Relaxed crystal structures

Na8HfSi6O18 (R-3m), relaxed in r2SCAN:
{"group": "R-3m", "cell": {"a": 10.274, "c": 13.191}, "sites": [["Hf", "3b", 0, 0, 0.5], ["Na", "9e", 0.5, 0, 0], ["Na", "9d", 0.5, 0, 0.5], ["Na", "6c", 0, 0, 0.2553], ["Si", "18h", 0.1513, 0.8487, 0.0688], ["O", "18f", 0.2566, 0, 0], ["O", "18h", 0.1119, 0.8881, 0.176], ["O", "18h", 0.2422, 0.7578, 0.0688]]}

Ca3MgSi4O12 (Ia-3), relaxed in r2SCAN:
{"group": "Ia-3", "cell": {"a": 11.845}, "sites": [["Ca", "24d", 0.1147, 0, 0.25], ["Mg", "8a", 0, 0, 0], ["Si", "8b", 0.25, 0.25, 0.25], ["Si", "24d", 0.3677, 0, 0.25], ["O", "48e", 0.0487, 0.0537, 0.6564], ["O", "48e", 0.2886, 0.2781, 0.8968]]}

K2HfSi3O9 (P63/m), relaxed in r2SCAN:
{"group": "P6_3/m", "cell": {"a": 6.913, "c": 10.198}, "sites": [["Hf", "2b", 0, 0, 0], ["K", "4f", "1/3", "2/3", 0.0547], ["Si", "6h", 0.3849, 0.2604, 0.25], ["O", "6h", 0.4846, 0.0885, 0.25], ["O", "12i", 0.254, 0.2372, 0.1161]]}

ThSiO4 (Ia-3d), relaxed in r2SCAN:
{"group": "Ia-3d", "cell": {"a": 12.436}, "sites": [["Th", "24c", 0.125, 0, 0.25], ["Si", "24d", 0.375, 0, 0.25], ["O", "96h", 0.0401, 0.0617, 0.6695]]}

BaHfSi3O9 (P63), relaxed in r2SCAN:
{"group": "P6_3", "cell": {"a": 6.915, "c": 10.166}, "sites": [["Hf", "2a", 0, 0, 0], ["Ba", "2b", "1/3", "2/3", 0.0667], ["Si", "6c", 0.3853, 0.2559, 0.2483], ["O", "6c", 0.4875, 0.0872, 0.2366], ["O", "6c", 0.2315, 0.2402, 0.1268], ["O", "6c", 0.2759, 0.2211, 0.3919]]}

BaHfSi3O9 (P321), relaxed in r2SCAN:
{"group": "P321", "cell": {"a": 11.734, "c": 4.801}, "sites": [["Ba", "3e", 0.3324, 0, 0], ["Hf", "1a", 0, 0, 0], ["Hf", "2d", "1/3", "2/3", 0.1282], ["Si", "3f", 0.8129, 0, 0.5], ["Si", "6g", 0.4695, 0.3346, 0.3874], ["O", "3f", 0.5353, 0, 0.5], ["O", "6g", 0.1622, 0.0767, 0.7346], ["O", "6g", 0.5651, 0.3945, 0.1229], ["O", "6g", 0.3176, 0.2216, 0.3063], ["O", "6g", 0.5044, 0.258, 0.6206]]}
